Relaxed structures: I4/mmm Pt2Si(112) on Pm-3m BaSnO3(100)

3 cells of Pt2Si(112) on 4 of BaSnO3(100), with [11-1] along [010]; the film is strained by +1.1% and −1.3% in the plane and +0.1% along its normal. The learned potential PET-MAD placed the film on the substrate, for up to three pairs of terminations. DFT then relaxed up to 6 Å on each side of the interface, with the rest of the substrate held and the rest of the film rigid, and the same atoms of each slab alone.

The interface (20 Ba, 60 O, 36 Pt, 18 Si and 20 Sn atoms), relaxed in r2SCAN+rVV10:
154
Lattice="4.1233 0 0 0 16.4931 0 0 0 44.8" pbc="T T F"
O 2.059 2.06 6.859
O 2.059 6.183 6.859
O 2.059 10.307 6.859
O 2.059 14.43 6.859
Ba 0.001 -0.001 6.983
Ba 0.001 4.122 6.983
Ba 0.001 8.245 6.983
Ba 0.001 12.369 6.983
O 0 2.06 8.919
Sn 2.061 2.059 8.898
O 2.062 4.122 8.919
O 0 6.183 8.919
Sn 2.061 6.183 8.898
O 2.062 8.245 8.919
O 0 10.306 8.919
Sn 2.061 10.306 8.898
O 2.062 12.368 8.919
O 0 14.43 8.919
Sn 2.061 14.429 8.898
O 2.062 16.491 8.919
O 2.061 2.062 10.968
Ba 4.121 4.12 10.997
O 2.061 6.185 10.968
Ba 4.121 8.244 10.997
O 2.061 10.309 10.968
Ba 4.121 12.367 10.997
O 2.061 14.432 10.968
Ba 4.121 16.49 10.997
O 2.062 0 13.032
O 0 2.062 13.032
Sn 2.062 2.062 13.032
O 2.062 4.123 13.032
O 0 6.185 13.032
Sn 2.062 6.185 13.032
O 2.062 8.246 13.032
O 0 10.308 13.032
Sn 2.062 10.308 13.032
O 2.062 12.37 13.032
O 0 14.431 13.032
Sn 2.062 14.431 13.032
Ba 0 0 15.093
O 2.062 2.062 15.093
Ba 0 4.123 15.093
O 2.062 6.185 15.093
Ba 0 8.246 15.093
O 2.062 10.308 15.093
Ba 0 12.37 15.093
O 2.062 14.431 15.093
O 2.062 0 17.155
O 0 2.062 17.155
Sn 2.062 2.062 17.155
O 2.062 4.123 17.155
O 0 6.185 17.155
Sn 2.062 6.185 17.155
O 2.062 8.246 17.155
O 0 10.308 17.155
Sn 2.062 10.308 17.155
O 2.062 12.37 17.155
O 0 14.431 17.155
Sn 2.062 14.431 17.155
Ba 0 0 19.216
O 2.062 2.062 19.216
Ba 0 4.123 19.216
O 2.062 6.185 19.216
Ba 0 8.246 19.216
O 2.062 10.308 19.216
Ba 0 12.37 19.216
O 2.062 14.431 19.216
O 2.062 4.104 21.221
O 0.001 6.155 21.241
O 0.001 10.338 21.241
O 2.062 12.389 21.221
O 2.062 0 21.321
O 0.001 2.009 21.323
Sn 2.062 2.085 21.283
Sn 2.062 6.18 21.27
O 2.062 8.246 21.262
Sn 2.062 10.313 21.27
Sn 2.062 14.408 21.283
O 0.001 14.484 21.323
Ba 0.002 0 23.215
O 2.063 6.031 23.301
Ba 0.002 8.247 23.304
O 2.063 10.461 23.301
O 2.063 2.17 23.401
Ba 0.001 4.203 23.394
Ba 0.001 12.29 23.394
O 2.062 14.323 23.4
O 2.064 0 24.976
O 2.064 8.246 24.973
O 0.002 6.184 25.188
O 0.002 10.31 25.188
Sn 2.064 1.984 25.429
Sn 2.063 6.249 25.38
Sn 2.063 10.244 25.38
Sn 2.064 14.509 25.429
O 2.062 4.115 25.523
O 2.062 12.378 25.522
O 0.002 2.3 25.807
O 0.002 14.191 25.807
Si 0.003 2.622 27.549
Si 0.003 13.868 27.548
Pt 2.066 4.181 27.786
Pt 2.068 12.309 27.786
Si 4.119 8.245 27.905
Pt 2.059 6.924 27.968
Pt 2.059 9.566 27.967
Pt 2.066 1.5 28.071
Pt 2.066 14.99 28.071
Pt 4.119 4.088 29.783
Si 2.058 5.403 29.812
Si 2.059 11.086 29.811
Pt 4.12 12.401 29.782
Pt 0.002 1.357 29.941
Pt 4.121 6.835 29.924
Pt 4.121 9.654 29.924
Pt 0.002 15.132 29.941
Si 2.064 16.491 29.949
Pt 2.064 1.39 31.918
Si 0.002 2.761 31.851
Pt 2.059 4.118 31.862
Pt 2.062 6.864 31.878
Si 0.002 8.244 31.873
Pt 2.063 9.625 31.878
Pt 2.06 12.371 31.862
Si 0.002 13.727 31.851
Pt 2.065 15.099 31.918
Pt 0.004 1.369 33.885
Pt 0.005 4.124 33.884
Si 2.065 5.496 33.889
Pt 0.004 6.866 33.885
Pt 0.005 9.622 33.884
Si 2.065 10.993 33.889
Pt 0.004 12.364 33.885
Pt 0.005 15.119 33.884
Si 2.065 16.491 33.889
Pt 2.122 1.381 35.879
Si 0.056 2.75 35.933
Pt 2.122 4.114 35.882
Pt 2.122 6.879 35.879
Si 0.056 8.248 35.933
Pt 2.122 9.611 35.882
Pt 2.122 12.377 35.879
Si 0.056 13.745 35.933
Pt 2.122 15.109 35.882
Pt 0.083 1.344 37.831
Pt 0.082 4.155 37.832
Pt 0.083 6.842 37.831
Pt 0.082 9.652 37.832
Pt 0.083 12.339 37.831
Pt 0.082 15.15 37.832
Si 2.142 0.003 37.948
Si 2.142 5.5 37.948
Si 2.142 10.998 37.948

The strained slab of I4/mmm Pt2Si(112) alone (36 Pt and 18 Si atoms), relaxed in r2SCAN+rVV10:
54
Lattice="4.1233 0 0 0 16.4931 0 0 0 24" pbc="T T F"
Si 0.067 2.744 6.941
Si 0.067 8.242 6.941
Si 0.067 13.74 6.941
Pt 2.13 1.416 7.073
Pt 2.13 4.072 7.074
Pt 2.13 6.914 7.073
Pt 2.13 9.57 7.074
Pt 2.13 12.411 7.073
Pt 2.13 15.067 7.073
Pt 0.08 1.359 9.011
Pt 0.08 4.13 9.011
Si 2.141 5.493 8.968
Pt 0.08 6.856 9.011
Pt 0.08 9.627 9.011
Si 2.141 10.991 8.968
Pt 0.08 12.354 9.011
Pt 0.08 15.125 9.011
Si 2.141 16.488 8.968
Pt 2.161 1.371 11.006
Si 0.099 2.743 10.982
Pt 2.161 4.116 11.005
Pt 2.161 6.868 11.006
Si 0.099 8.241 10.982
Pt 2.161 9.614 11.005
Pt 2.161 12.366 11.006
Si 0.099 13.738 10.982
Pt 2.161 15.111 11.005
Pt 0.12 1.365 13.008
Pt 0.121 4.12 13.007
Si 2.181 5.492 13.012
Pt 0.12 6.862 13.008
Pt 0.121 9.618 13.007
Si 2.181 10.99 13.012
Pt 0.12 12.36 13.008
Pt 0.121 15.116 13.007
Si 2.181 16.487 13.012
Pt 2.238 1.378 15.002
Pt 2.238 4.11 15.005
Pt 2.238 6.875 15.002
Pt 2.238 9.607 15.005
Pt 2.238 12.373 15.002
Pt 2.238 15.105 15.005
Si 0.172 2.746 15.056
Si 0.172 8.244 15.056
Si 0.172 13.741 15.056
Pt 0.199 1.34 16.953
Pt 0.198 4.151 16.955
Pt 0.199 6.838 16.953
Pt 0.198 9.649 16.955
Pt 0.199 12.335 16.953
Pt 0.198 15.146 16.955
Si 2.258 -0.001 17.07
Si 2.258 5.496 17.07
Si 2.258 10.994 17.07

The interface (20 Ba, 60 O, 36 Pt, 18 Si and 20 Sn atoms), relaxed in r2SCAN+rVV10:
154
Lattice="4.1233 0 0 0 16.4931 0 0 0 44.8" pbc="T T F"
O 4.122 2.059 6.634
O 2.064 4.122 6.634
O 4.122 6.182 6.634
O 2.064 8.245 6.634
O 4.122 10.305 6.634
O 2.064 12.368 6.634
O 4.122 14.429 6.634
O 2.064 16.491 6.634
Sn 2.06 2.06 6.652
Sn 2.06 6.184 6.652
Sn 2.06 10.307 6.652
Sn 2.06 14.43 6.652
Ba 4.122 4.12 8.625
Ba 4.122 8.243 8.625
Ba 4.122 12.366 8.625
Ba 4.122 16.49 8.625
O 2.062 2.061 8.679
O 2.062 6.184 8.679
O 2.062 10.307 8.679
O 2.062 14.43 8.679
O 0.001 2.061 10.735
Sn 2.062 2.06 10.741
O 2.064 4.122 10.736
O 0.001 6.184 10.735
Sn 2.062 6.183 10.741
O 2.064 8.245 10.736
O 0.001 10.308 10.735
Sn 2.062 10.306 10.741
O 2.064 12.368 10.736
O 0.001 14.431 10.735
Sn 2.062 14.43 10.741
O 2.064 16.491 10.736
Ba 0 0 12.795
O 2.062 2.062 12.795
Ba 0 4.123 12.795
O 2.062 6.185 12.795
Ba 0 8.246 12.795
O 2.062 10.308 12.795
Ba 0 12.37 12.795
O 2.062 14.431 12.795
O 2.062 0 14.857
O 0 2.062 14.857
Sn 2.062 2.062 14.857
O 2.062 4.123 14.857
O 0 6.185 14.857
Sn 2.062 6.185 14.857
O 2.062 8.246 14.857
O 0 10.308 14.857
Sn 2.062 10.308 14.857
O 2.062 12.37 14.857
O 0 14.431 14.857
Sn 2.062 14.431 14.857
Ba 0 0 16.919
O 2.062 2.062 16.919
Ba 0 4.123 16.919
O 2.062 6.185 16.919
Ba 0 8.246 16.919
O 2.062 10.308 16.919
Ba 0 12.37 16.919
O 2.062 14.431 16.919
O 2.062 0 18.98
O 0 2.062 18.98
Sn 2.062 2.062 18.98
O 2.062 4.123 18.98
O 0 6.185 18.98
Sn 2.062 6.185 18.98
O 2.062 8.246 18.98
O 0 10.308 18.98
Sn 2.062 10.308 18.98
O 2.062 12.37 18.98
O 0 14.431 18.98
Sn 2.062 14.431 18.98
Ba 0.002 0 20.987
O 2.063 2.151 21.008
Ba 0.003 4.12 21.03
Ba 0.004 8.247 21.042
Ba 0.003 12.373 21.03
O 2.063 14.342 21.008
O 2.067 6.262 21.099
O 2.067 10.232 21.099
O 2.065 0 22.901
Sn 2.065 2.048 23.041
O 0.004 2.076 22.979
O 0.004 14.418 22.978
Sn 2.065 14.445 23.041
O 2.076 4.163 23.146
O 2.076 12.33 23.146
Sn 2.073 6.168 23.176
Sn 2.073 10.326 23.176
O 0.011 6.212 23.277
O 0.011 10.282 23.277
O 2.077 8.247 23.364
Ba 4.097 0 24.979
O 2.066 1.995 25.031
O 2.066 14.499 25.031
Ba 0.026 3.8 25.174
Ba 0.023 8.247 25.202
Ba 0.025 12.694 25.174
O 2.068 6.088 25.477
O 2.068 10.407 25.477
Si 2.119 5.997 27.171
Si 2.119 10.497 27.171
Si 1.653 0 28.116
Pt 0.066 6.809 28.114
Pt 0.066 9.685 28.114
Pt 3.714 1.334 28.173
Pt 3.596 4.3 28.213
Pt 3.596 12.194 28.213
Pt 3.714 15.159 28.173
Si 4.087 8.247 30.05
Pt 1.676 1.407 30.109
Si 3.722 2.79 30.052
Pt 1.642 4.145 30.06
Pt 2.018 6.868 30.055
Pt 2.018 9.625 30.055
Pt 1.642 12.348 30.06
Si 3.722 13.703 30.052
Pt 1.676 15.086 30.108
Si 1.833 5.51 32.024
Si 1.833 10.982 32.024
Si 1.745 0 32.06
Pt 3.806 1.376 32.075
Pt 3.842 4.134 32.073
Pt 3.941 6.872 32.071
Pt 3.941 9.621 32.071
Pt 3.842 12.359 32.073
Pt 3.806 15.117 32.075
Pt 1.825 1.377 34.07
Si 3.885 2.749 34.076
Pt 1.824 4.12 34.071
Pt 1.825 6.875 34.07
Si 3.885 8.247 34.076
Pt 1.824 9.617 34.071
Pt 1.825 12.373 34.07
Si 3.885 13.745 34.076
Pt 1.824 15.115 34.071
Si 1.876 0.003 36.119
Pt 3.942 1.367 36.068
Pt 3.942 4.133 36.066
Si 1.876 5.501 36.119
Pt 3.942 6.865 36.068
Pt 3.942 9.63 36.066
Si 1.876 10.999 36.119
Pt 3.942 12.362 36.068
Pt 3.942 15.128 36.066
Pt 1.902 1.408 38.018
Pt 1.903 4.095 38.017
Pt 1.902 6.906 38.018
Pt 1.903 9.593 38.017
Pt 1.902 12.403 38.018
Pt 1.903 15.09 38.017
Si 3.962 2.754 38.134
Si 3.962 8.251 38.134
Si 3.962 13.749 38.134
